Relaxed crystal structures

Mg2PtAl (F-43m), relaxed in PBEsol:
{"group": "F-43m", "cell": {"a": 6.349}, "sites": [["Al", "4a", 0, 0, 0], ["Mg", "4b", 0.5, 0.5, 0.5], ["Pt", "4c", 0.25, 0.25, 0.25], ["Mg", "4d", 0.75, 0.75, 0.75]]}

LiMg2Pt (Fm-3m), relaxed in PBEsol:
{"group": "Fm-3m", "cell": {"a": 6.367}, "sites": [["Pt", "4a", 0, 0, 0], ["Li", "4b", 0.5, 0.5, 0.5], ["Mg", "8c", 0.25, 0.25, 0.25]]}
